Relaxed structures from a DFT study of the aqueous equilibrium [Hf(OH)2(H2O)6]²⁺ + H2O2 ⇌ [Hf(HO2)(OH)(H2O)5]²⁺ + 2 H2O; ligand, in any protonation state: peroxide

They can include metastable forms and fragments. Learned potentials proposed many of the starting structures.

A dissolved species (12 H, 1 Hf and 7 O atoms, charge +2, singlet), relaxed in B3LYP-D4 in a continuum of water:
20
pbc="F F F"
Hf -0.092 0.292 -0.428
O 1.86 1.404 -0.297
O -2.232 0.438 0.25
O -0.62 2.126 -1.008
O 0.166 0.297 1.821
O 1.703 -1.157 -0.236
O -0.288 -0.39 -2.271
O -0.855 -1.862 0.098
H -1.531 -2.237 -0.491
H -0.159 -1.304 -2.561
H 1.418 -2.086 -0.221
H 1.871 2.375 -0.308
H -0.523 -0.07 2.4
H -0.389 2.965 -0.587
H -2.591 1.332 0.375
H -1.15 -2.052 1.005
H -2.648 -0.145 0.907
H 2.415 -1.098 -0.896
H 1.022 0.065 2.221
H 2.622 1.108 0.229

A dissolved species (10 H, 1 Hf and 6 O atoms, charge +2, singlet), relaxed in B3LYP-D4 in a continuum of water:
17
pbc="F F F"
Hf -0.421 0.113 0.442
O -0.827 1.858 -0.846
O 1.758 0.545 0.065
O -2.311 -0.375 0.523
O -0.093 -0.89 -1.567
O 0.249 -1.851 1.184
O -0.221 1.09 2.11
H 0.383 1.595 2.669
H 0.493 -1.662 -1.642
H -2.936 -0.859 -0.033
H -1.586 1.876 -1.455
H 2.286 0.282 -0.707
H -0.243 -2.666 0.984
H 1.194 -2.081 1.227
H 0.04 -0.357 -2.37
H 2.339 1.023 0.679
H -0.105 2.359 -1.263

A dissolved species (14 H, 1 Hf and 8 O atoms, charge +2, singlet), relaxed in B3LYP-D4 in a continuum of water:
23
pbc="F F F"
Hf 0.022 -0.266 -0.069
O -1.128 0.691 1.769
O 0.087 -1.769 1.263
O -2.237 -0.809 -0.085
O -1.105 1.619 -0.741
O 1.435 1.215 1.013
O 2.166 -1.178 -0.124
O -0.185 -1.239 -1.814
O 1.381 0.884 -1.623
H -0.88 0.346 2.642
H -1.173 1.657 1.86
H -0.697 -1.998 1.781
H -2.475 -1.675 -0.453
H -2.677 -0.744 0.779
H -0.908 1.973 -1.623
H -2.073 1.615 -0.656
H 2.389 1.062 0.908
H 1.287 1.371 1.96
H 2.176 -2.098 0.187
H 2.607 -1.17 -0.989
H -0.694 -2.056 -1.905
H 1.14 0.73 -2.551
H 1.541 1.837 -1.53

A dissolved species (10 H, 1 Hf and 6 O atoms, charge +2, singlet), relaxed in B3LYP-D4 in a continuum of water:
17
pbc="F F F"
Hf -0.442 0.081 0.397
O -0.837 1.825 -0.895
O 1.738 0.561 0.101
O -2.3 -0.404 0.469
O -0.012 -0.893 -1.611
O 0.242 -1.876 1.138
O -0.244 1.068 2.084
H 0.514 1.514 2.486
H 0.594 -1.651 -1.668
H -3.231 -0.643 0.489
H -1.59 1.849 -1.51
H 2.292 0.314 -0.657
H -0.236 -2.699 0.935
H 1.188 -2.094 1.209
H 0.148 -0.345 -2.399
H 2.288 1.057 0.729
H -0.112 2.335 -1.297

A dissolved species (10 H, 1 Hf and 6 O atoms, charge +2, singlet), relaxed in B3LYP-D4 in a continuum of water:
17
pbc="F F F"
Hf -0.397 0.119 0.442
O -0.803 1.865 -0.844
O 1.778 0.538 0.045
O -2.291 -0.385 0.496
O -0.102 -0.894 -1.568
O 0.273 -1.844 1.184
O -0.217 1.085 2.101
H 0.112 1.602 2.842
H 0.478 -1.67 -1.649
H -2.859 -0.874 -0.115
H -1.564 1.889 -1.45
H 2.295 0.275 -0.733
H -0.222 -2.659 0.991
H 1.216 -2.076 1.234
H 0.02 -0.365 -2.375
H 2.366 1.015 0.653
H -0.084 2.376 -1.255

A dissolved species with 12 outer waters (36 H, 1 Hf and 19 O atoms, charge +2, singlet), relaxed in B3LYP-D4 in a continuum of water:
56
pbc="F F F"
Hf -0.311 0.863 -1.32
O 1.689 1.782 -1.146
O -2.324 1.308 -0.426
O -0.681 2.871 -1.642
O 0.137 0.531 0.873
O 1.218 -0.817 -1.453
O -0.413 0.575 -3.295
O -1.53 -1.051 -1.167
H -1.275 -1.936 -1.532
H -0.146 -0.264 -3.71
H 1.137 -1.496 -0.733
H 1.767 2.65 -0.657
H -0.496 0.113 1.519
H -0.004 3.382 -2.108
H -2.456 2.204 -0.032
H -2.197 -1.194 -0.457
H -2.808 0.642 0.127
H 1.177 -1.311 -2.312
H 1.037 0.213 1.15
H 2.508 1.257 -0.917
O 3.936 0.567 -0.353
H 4.29 -0.1 -0.961
H 3.543 0.056 0.393
O -0.088 3.122 2.057
H -0.838 3.517 1.554
H 0.03 2.241 1.639
O -3.259 -0.815 0.898
H -2.739 -0.774 1.739
H -4.167 -1.069 1.12
O -2.074 3.899 0.321
H -2.666 4.646 0.147
H -1.526 3.753 -0.503
O -0.956 -3.477 -2.236
H -0.421 -4.114 -1.706
H -1.726 -3.971 -2.557
O 2.467 -0.611 1.629
H 2.122 -1.503 1.395
H 2.704 -0.645 2.568
O 0.985 -2.631 0.562
H 0.102 -2.5 0.942
H 0.97 -3.537 0.174
O 0.719 -2.036 -3.813
H 0.111 -2.7 -3.408
H 1.357 -2.532 -4.347
O -1.439 -0.432 2.818
H -1.043 -1.14 3.348
H -1.476 0.373 3.403
O 1.855 4.041 0.274
H 2.723 4.151 0.691
H 1.238 3.823 1.013
O 0.742 -5.052 -0.729
H 0.405 -5.807 -0.221
H 1.51 -5.394 -1.215
O -1.484 1.922 4.14
H -0.983 1.959 4.969
H -0.952 2.445 3.492

A dissolved species with 12 outer waters (36 H, 1 Hf and 19 O atoms, charge +2, singlet), relaxed in B3LYP-D4 in a continuum of water:
56
pbc="F F F"
Hf 0.335 0.312 0.19
O 2.234 1.284 0.746
O -1.655 0.884 0.95
O 0.159 2.244 -0.481
O 0.533 -0.106 2.391
O 1.898 -1.323 -0.001
O 0.05 -0.151 -1.796
O -0.76 -1.674 0.383
H -1.585 -1.765 -0.164
H 0.145 -1.092 -2.033
H 1.552 -2.053 -0.571
H 2.468 2.154 0.325
H -0.175 -0.658 2.8
H -0.632 2.49 -0.981
H -2.18 1.533 0.407
H -1.023 -1.914 1.302
H -2.323 0.216 1.263
H 2.76 -1.07 -0.424
H 1.411 -0.46 2.722
H 3.08 0.845 1.029
O -2.478 0.424 -2.484
H -2.595 0.48 -3.445
H -1.504 0.268 -2.324
O 4.143 -0.557 -1.322
H 3.609 -0.011 -1.96
H 4.568 -1.25 -1.85
O -1.553 -1.768 3.004
H -2.455 -1.46 2.766
H -1.656 -2.509 3.619
O 0.835 -2.963 -1.915
H 0.219 -3.668 -1.663
H 1.436 -3.368 -2.559
O 4.56 0.08 1.309
H 5.297 0.669 1.531
H 4.67 -0.164 0.361
O -5.318 1.362 0.957
H -5.491 2.011 1.656
H -4.653 1.789 0.37
O -3.694 -0.763 1.594
H -4.364 -0.044 1.485
H -3.669 -1.22 0.726
O -3.101 -1.754 -0.948
H -3.011 -1.022 -1.608
H -3.374 -2.539 -1.446
O 2.865 -1.087 3.202
H 3.549 -0.735 2.591
H 3.135 -0.791 4.085
O -3.242 2.281 -0.673
H -3.098 3.198 -0.949
H -3.028 1.712 -1.456
O 2.388 3.661 -0.48
H 1.473 3.308 -0.655
H 2.842 3.648 -1.337
O 2.42 0.81 -2.921
H 2.44 1.765 -2.756
H 1.547 0.512 -2.564

A dissolved species with 12 outer waters (38 H, 1 Hf and 20 O atoms, charge +2, singlet), relaxed in B3LYP-D4 in a continuum of water:
59
pbc="F F F"
Hf 0.153 0.472 0.017
O 0.765 0.198 2.198
O 2.172 0.267 -0.151
O -1.772 1.449 -0.859
O -0.33 -0.638 -1.976
O -1.755 -0.387 1.05
O 0.313 -1.791 0.247
O -0.116 2.323 0.953
O 0.829 1.824 -1.688
H 0.117 0.441 2.913
H 1.197 -0.63 2.519
H 2.64 -0.394 0.394
H -1.826 2.425 -0.859
H -2.309 1.115 -1.624
H -0.571 -0.04 -2.702
H -1.113 -1.237 -1.846
H -2.262 0.358 1.458
H -1.579 -1.04 1.762
H 1.048 -2.335 -0.134
H -0.03 -2.24 1.053
H 0.509 2.523 1.663
H 1.625 1.575 -2.204
H 0.259 2.417 -2.247
O -1.315 4.219 -0.476
H -0.791 3.664 0.166
H -1.969 4.706 0.046
O -3.24 0.376 -2.848
H -4.163 0.673 -2.87
H -3.26 -0.503 -2.411
O -0.949 0.811 4.204
H -1.657 1.248 3.678
H -1.341 -0.021 4.51
O 3.58 -1.907 1.154
H 4.544 -1.985 1.202
H 3.291 -2.484 0.407
O -0.802 -2.514 2.617
H 0.077 -2.503 3.056
H -1.179 -3.393 2.776
O 2.336 -3.204 -0.87
H 2.309 -2.789 -1.776
H 2.237 -4.16 -0.997
O 2.006 -1.843 -3.166
H 2.574 -1.044 -3.089
H 1.135 -1.519 -2.857
O -0.615 3.622 -3.066
H -0.983 4.005 -2.238
H -1.379 3.251 -3.533
O 1.868 -2.088 3.237
H 2.583 -2.141 2.552
H 2.315 -1.926 4.081
O -2.489 1.937 2.242
H -3.199 2.579 2.095
H -1.688 2.271 1.76
O -2.642 -1.816 -1.269
H -2.829 -2.761 -1.165
H -2.532 -1.453 -0.364
O 3.172 0.597 -2.549
H 4.051 1 -2.598
H 2.98 0.438 -1.578

A dissolved species with 12 outer waters (38 H, 1 Hf and 20 O atoms, charge +2, singlet), relaxed in B3LYP-D4 in a continuum of water:
59
pbc="F F F"
Hf 0.993 0.404 -0.397
O 1.377 0.064 1.851
O 3.04 0.312 -0.394
O -0.821 1.436 -1.382
O 0.635 -0.771 -2.308
O -0.905 -0.54 0.396
O 1.47 -1.84 -0.044
O 0.809 2.28 0.498
O 1.725 1.751 -2.192
H 0.747 0.517 2.465
H 1.451 -0.859 2.186
H 3.445 -0.29 0.246
H -0.737 2.29 -1.829
H -1.572 0.941 -1.814
H 0.435 -0.259 -3.134
H -0.082 -1.447 -2.215
H -1.758 -0.024 0.366
H -0.91 -0.936 1.307
H 2.012 -2.219 -0.752
H 0.845 -2.558 0.244
H 1.424 2.456 1.225
H 2.684 1.654 -2.419
H 1.569 2.717 -2.02
O 0.983 4.2 -1.352
H 1.686 4.836 -1.149
H 0.891 3.632 -0.54
O 4.356 1.135 -2.525
H 4.068 0.758 -1.647
H 4.977 1.847 -2.31
O -1.547 -2.269 -1.718
H -1.413 -1.971 -0.795
H -1.65 -3.232 -1.682
O -3.205 0.848 0.522
H -2.762 1.65 0.898
H -3.771 0.504 1.23
O -1.595 2.787 1.563
H -1.761 3.739 1.629
H -0.719 2.682 1.092
O 0.041 -3.872 0.942
H 0.177 -4.741 0.536
H -0.937 -3.766 1.066
O -0.535 1.188 3.497
H -0.327 1.606 4.345
H -0.99 1.872 2.948
O 1.25 -2.486 3.005
H 1.768 -2.918 3.7
H 0.979 -3.188 2.373
O -1.281 -1.396 2.96
H -0.425 -1.825 3.181
H -1.186 -0.476 3.295
O -2.978 0.109 -2.216
H -3.334 0.291 -1.323
H -2.658 -0.816 -2.167
O -2.581 -3.329 1.465
H -3.017 -2.939 0.691
H -2.323 -2.563 2.023
O 0.277 0.892 -4.412
H 0.843 1.442 -3.83
H 0.827 0.69 -5.184

A dissolved species with 12 outer waters (26 H and 14 O atoms, singlet), relaxed in B3LYP-D4 in a continuum of water:
40
pbc="F F F"
O -0.862 3.087 1.981
O -0.722 1.928 1.141
H -0.002 3.576 1.82
H -0.345 1.213 1.752
O -0.271 -1.677 -2.462
H -0.407 -2.153 -3.294
H -0.905 -0.909 -2.47
O -2.924 0.533 0.243
H -2.261 1.162 0.616
H -3.791 0.929 0.419
O -1.96 -1.664 1.732
H -1.394 -2.151 1.088
H -2.401 -0.965 1.2
O -0.171 -2.891 0.004
H -0.256 -2.547 -0.917
H -0.159 -3.874 -0.062
O 1.968 -0.22 -1.592
H 2.067 -0.593 -0.688
H 1.277 -0.786 -2.002
O 1.895 -1.408 0.948
H 1.211 -2.063 0.649
H 2.638 -1.932 1.28
O 0.12 -0.063 2.615
H 0.859 -0.483 2.117
H -0.647 -0.66 2.425
O -1.793 0.553 -2.324
H -2.305 0.51 -1.485
H -1.048 1.158 -2.105
O 0.421 2.036 -1.393
H 1.031 1.254 -1.433
H 0.071 2.036 -0.473
O -0.148 -5.657 -0.169
H 0.724 -6.035 0.024
H -0.738 -6.066 0.484
O 1.413 4.424 1.561
H 2.16 3.988 2
H 1.638 4.409 0.594
O 1.855 4.338 -1.131
H 2.78 4.175 -1.37
H 1.383 3.485 -1.321

A dissolved species (12 H, 1 Hf and 8 O atoms, charge +2, singlet), relaxed in B3LYP-D4 in a continuum of water:
21
pbc="F F F"
Hf 0.435 0.253 -0.059
O 2.109 1.224 0.52
O 1.994 1.147 -0.969
O 0.696 -1.514 -1.485
O -0.059 0.584 2.163
O 1.427 -1.493 1.006
O -1.574 -0.793 0.223
O -0.698 2.177 0.156
O -0.544 0.804 -2.065
H 0.063 -1.692 -2.199
H 1.056 -2.37 -1.201
H 0.65 0.97 2.705
H -0.383 -0.189 2.657
H 0.897 -2.28 1.22
H 1.92 -1.266 1.813
H -2.263 -0.426 0.802
H -2.03 -1.207 -0.529
H -1.283 2.468 -0.563
H -1.12 2.406 1.001
H 0.038 0.884 -2.84
H -1.331 0.313 -2.357

A dissolved species (14 H, 1 Hf and 9 O atoms, charge +2, singlet), relaxed in B3LYP-D4 in a continuum of water:
24
pbc="F F F"
Hf -0.107 0.14 0.065
O 0.809 1.133 -1.525
O 1.723 2.211 -1.223
O 1.028 -1.846 -0.049
O -2.035 1.1 -0.791
O 0.179 -0.691 2.223
O 2.026 0.552 0.744
O -1.855 -1.288 0.425
O -0.536 1.747 1.181
O -0.7 -0.845 -1.993
H 2.327 2.183 -1.986
H -1.927 -1.791 1.253
H -2.141 1.064 -1.755
H -0.027 -0.823 -2.693
H 2.148 0.775 1.681
H 1.967 -1.829 0.204
H -0.456 -0.365 2.882
H 0 1.969 1.956
H -2.746 -0.967 0.206
H 2.333 1.324 0.212
H -2.138 2.03 -0.526
H 0.238 -1.653 2.352
H 0.964 -2.387 -0.853
H -1.072 -1.743 -1.991

A dissolved species (10 H, 1 Hf and 7 O atoms, charge +2, singlet), relaxed in B3LYP-D4 in a continuum of water:
18
pbc="F F F"
Hf 0.025 0.545 -0.031
O -1.103 1.529 -1.459
O -1.906 1.621 -0.235
O -0.899 -0.014 1.905
O 1.602 -0.897 0.653
O -1.007 -1.365 -0.663
O 1.058 1.993 0.691
O 1.235 0.238 -1.868
H -1.19 -2.088 -0.041
H 1.457 -1.858 0.661
H -0.503 -0.715 2.45
H 0.835 0.25 -2.755
H 1.633 2.648 1.096
H -2.68 1.042 -0.4
H -0.841 -1.768 -1.531
H -1.864 -0.075 2.01
H 2.182 -0.682 1.403
H 1.964 -0.404 -1.884

A dissolved species (12 H, 1 Hf and 8 O atoms, charge +2, singlet), relaxed in B3LYP-D4 in a continuum of water:
21
pbc="F F F"
Hf 0.067 0.369 -0.114
O -1.55 1.369 -1.333
O -1.512 1.69 0.097
O 1.164 1.584 1.442
O -0.642 -0.151 2.06
O 1.581 -1.16 0.544
O 1.318 1.595 -1.092
O -1.451 -1.345 -0.226
O 0.421 -0.877 -1.988
H -1.541 0.135 2.292
H 1.237 1.276 2.36
H -0.215 -0.769 -2.717
H -2.236 -1.315 0.345
H 1.932 -1.142 1.45
H 1.333 1.607 -2.059
H -2.363 0.833 -1.439
H 2.005 2 1.191
H -1.732 -1.746 -1.065
H -0.574 -1.081 2.331
H 1.454 -2.095 0.307
H 1.303 -0.777 -2.385
